Relaxed surfaces of NaCuNi17Sn5In36 (P1)

Miller indices refer to the conventional cell with roughly a = 13.0 Å, b = 13.0 Å, c = 8.0 Å, alpha = 89.5°, beta = 90.0°, gamma = 119.8°. A slab's termination, or an adsorbate's site, needn't be the most stable one. Unless it was free, the lattice is the bulk crystal's, which may come from another functional.

A (010) slab (1 Cu, 36 In, 1 Na, 17 Ni and 5 Sn atoms), relaxed in RPBE with the first 40 atoms held:
60
Lattice="8.1429 0 0 0.0077 13.3151 0 0 0 25.4772" pbc="T T F"
Na 4.311 9.98 6.017
In 4.266 3.575 6.106
In 5.677 6.728 6.251
In 2.64 6.786 6.322
In 7.602 8.915 6.961
In 7.549 4.469 7.072
In 1.341 1.683 7.19
In 1.341 11.674 7.267
In 4.521 0.004 7.419
Ni 7.382 0.037 7.573
Ni 2.03 4.392 7.607
Ni 1.984 9.041 7.756
Ni 3.605 2.399 8.633
Sn 6.34 2.206 8.712
Sn 0.808 6.709 8.708
In 6.306 11.093 8.71
Ni 3.512 10.992 8.82
In 4.19 5.055 9.041
Ni 6.308 6.682 8.995
In 4.242 8.402 9.002
In 1.484 3.326 10.013
In 2.831 0.076 10.063
In 1.346 10.017 10.126
In 8.102 13.261 10.058
In 6.907 5.027 10.961
Ni 4.702 6.671 11.147
In 6.818 8.339 11.056
In 4.63 2.162 11.284
Ni 7.433 2.374 11.311
Sn 4.595 11.233 11.347
In 1.892 6.729 11.405
Ni 7.318 10.972 11.467
Ni 0.947 4.31 12.478
In 6.367 0.079 12.58
Sn 3.672 4.563 12.601
Ni 0.827 9.029 12.624
In 3.627 8.835 12.66
Ni 3.553 0.009 12.796
In 1.4 1.656 12.908
In 1.368 11.669 12.983
In 6.836 3.406 13.725
In 0.221 6.62 13.815
In 5.435 6.729 13.855
In 6.746 10.014 13.861
Ni 2.064 0.001 14.858
In 3.925 1.8 15.096
Ni 4.743 4.373 15.124
Ni 4.661 8.985 15.246
In 3.948 11.582 15.186
In 1.913 4.39 15.31
Sn 1.895 8.943 15.271
In 0.587 1.704 16.118
In 0.528 11.655 16.158
Cu 6.191 2.586 16.256
Ni 0.92 6.724 16.325
Ni 6.195 10.804 16.26
In 3.707 6.65 16.385
In 6.943 5.146 16.619
In 6.957 8.35 16.724
In 6.041 0.003 16.805

A (010) slab (1 Cu, 36 In, 1 Na, 17 Ni and 5 Sn atoms), relaxed in RPBE with the first 40 atoms held:
60
Lattice="8.1429 0 0 0.0077 13.3151 0 0 0 25.4772" pbc="T T F"
In 6.045 0.001 6.16
In 6.943 5.15 6.34
In 6.962 8.352 6.254
Ni 0.926 6.724 6.646
In 3.718 6.656 6.589
Cu 6.196 2.584 6.703
Ni 6.198 10.804 6.717
In 0.598 1.699 6.843
In 0.531 11.655 6.821
In 1.931 4.387 7.643
Sn 1.899 8.943 7.704
Ni 4.665 8.985 7.732
In 3.953 11.584 7.792
In 3.945 1.794 7.906
Ni 4.754 4.37 7.852
Ni 2.068 0.002 8.119
In 5.44 6.725 9.124
In 6.748 10.012 9.117
In 6.893 3.404 9.207
In 0.229 6.615 9.155
In 1.368 11.669 9.995
In 1.4 1.656 10.069
Ni 3.553 0.009 10.181
In 3.627 8.835 10.317
In 6.367 0.079 10.397
Sn 3.672 4.563 10.376
Ni 0.827 9.029 10.353
Ni 0.947 4.31 10.499
Ni 7.318 10.972 11.51
In 1.892 6.729 11.572
Sn 4.595 11.233 11.63
In 4.63 2.162 11.693
Ni 7.433 2.374 11.667
Ni 4.702 6.671 11.831
In 6.818 8.339 11.921
In 6.907 5.027 12.016
In 2.831 0.076 12.914
In 1.346 10.017 12.851
In 8.102 13.261 12.919
In 1.484 3.326 12.964
In 4.198 5.045 13.936
Ni 6.301 6.686 13.984
In 4.243 8.409 13.972
Ni 3.522 11.001 14.16
Sn 6.355 2.218 14.266
Ni 3.609 2.394 14.343
Sn 0.801 6.703 14.275
In 6.322 11.083 14.265
Ni 1.993 9.042 15.223
Ni 7.389 0.037 15.405
Ni 2.036 4.394 15.366
In 4.543 0.002 15.519
In 1.36 11.68 15.714
In 1.35 1.683 15.788
In 7.567 4.46 15.944
In 7.624 8.921 16.028
In 2.68 6.783 16.619
In 5.71 6.731 16.733
In 4.268 3.568 16.879
Na 4.315 9.98 16.954

A (010) slab with CO added as an adsorbate (1 C, 1 Cu, 36 In, 1 Na, 17 Ni, 1 O and 5 Sn atoms), relaxed in RPBE with the first 40 atoms held:
62
Lattice="8.1429 0 0 0.0077 13.3151 0 0 0 25.4772" pbc="T T F"
Na 4.311 9.98 6.017
In 4.266 3.575 6.106
In 5.677 6.728 6.251
In 2.64 6.786 6.322
In 7.602 8.915 6.961
In 7.549 4.469 7.072
In 1.341 1.683 7.19
In 1.341 11.674 7.267
In 4.521 0.004 7.419
Ni 7.382 0.037 7.573
Ni 2.03 4.392 7.607
Ni 1.984 9.041 7.756
Ni 3.605 2.399 8.633
Sn 6.34 2.206 8.712
Sn 0.808 6.709 8.708
In 6.306 11.093 8.71
Ni 3.512 10.992 8.82
In 4.19 5.055 9.041
Ni 6.308 6.682 8.995
In 4.242 8.402 9.002
In 1.484 3.326 10.013
In 2.831 0.076 10.063
In 1.346 10.017 10.126
In 8.102 13.261 10.058
In 6.907 5.027 10.961
Ni 4.702 6.671 11.147
In 6.818 8.339 11.056
In 4.63 2.162 11.284
Ni 7.433 2.374 11.311
Sn 4.595 11.233 11.347
In 1.892 6.729 11.405
Ni 7.318 10.972 11.467
Ni 0.947 4.31 12.478
In 6.367 0.079 12.58
Sn 3.672 4.563 12.601
Ni 0.827 9.029 12.624
In 3.627 8.835 12.66
Ni 3.553 0.009 12.796
In 1.4 1.656 12.908
In 1.368 11.669 12.983
In 6.824 3.44 13.692
In 0.21 6.617 13.805
In 5.417 6.71 13.861
In 6.761 10.02 13.897
Ni 2.092 13.301 14.875
Ni 4.746 4.364 15.12
In 3.875 1.832 15.168
Ni 4.654 8.93 15.211
In 3.916 11.498 15.204
In 1.946 4.44 15.304
Sn 1.938 8.854 15.275
In 6.369 0.001 15.689
In 0.701 1.775 16.198
Cu 6.24 2.594 16.197
In 0.663 11.495 16.177
Ni 0.926 6.694 16.325
Ni 6.21 10.771 16.415
In 3.761 6.619 16.482
In 6.966 5.103 16.651
In 6.929 8.248 16.659
C 5.82 10.978 18.128
O 5.568 11.127 19.255

A (010) slab with CO added as an adsorbate (1 C, 1 Cu, 36 In, 1 Na, 17 Ni, 1 O and 5 Sn atoms), relaxed in RPBE with the first 40 atoms held:
62
Lattice="8.1429 0 0 0.0077 13.3151 0 0 0 25.4772" pbc="T T F"
In 6.045 0.001 6.16
In 6.943 5.15 6.34
In 6.962 8.352 6.254
Ni 0.926 6.724 6.646
In 3.718 6.656 6.589
Cu 6.196 2.584 6.703
Ni 6.198 10.804 6.717
In 0.598 1.699 6.843
In 0.531 11.655 6.821
In 1.931 4.387 7.643
Sn 1.899 8.943 7.704
Ni 4.665 8.985 7.732
In 3.953 11.584 7.792
In 3.945 1.794 7.906
Ni 4.754 4.37 7.852
Ni 2.068 0.002 8.119
In 5.44 6.725 9.124
In 6.748 10.012 9.117
In 6.893 3.404 9.207
In 0.229 6.615 9.155
In 1.368 11.669 9.995
In 1.4 1.656 10.069
Ni 3.553 0.009 10.181
In 3.627 8.835 10.317
In 6.367 0.079 10.397
Sn 3.672 4.563 10.376
Ni 0.827 9.029 10.353
Ni 0.947 4.31 10.499
Ni 7.318 10.972 11.51
In 1.892 6.729 11.572
Sn 4.595 11.233 11.63
In 4.63 2.162 11.693
Ni 7.433 2.374 11.667
Ni 4.702 6.671 11.831
In 6.818 8.339 11.921
In 6.907 5.027 12.016
In 2.831 0.076 12.914
In 1.346 10.017 12.851
In 8.102 13.261 12.919
In 1.484 3.326 12.964
In 4.197 5.05 13.928
Ni 6.312 6.679 13.99
In 4.245 8.398 13.976
Ni 3.549 11 14.169
In 6.338 11.079 14.239
Sn 6.383 2.209 14.257
Sn 0.812 6.694 14.267
Ni 3.64 2.392 14.354
Ni 1.994 9.031 15.223
Ni 2.04 4.402 15.365
In 4.507 13.312 15.448
Ni 7.387 0.028 15.639
In 1.369 11.648 15.682
In 1.367 1.719 15.768
In 7.567 4.463 15.926
In 7.602 8.906 15.967
In 2.674 6.786 16.629
In 5.708 6.719 16.734
In 4.288 3.619 16.868
Na 4.327 9.962 16.969
C 7.047 13.225 17.373
O 6.869 13.129 18.525
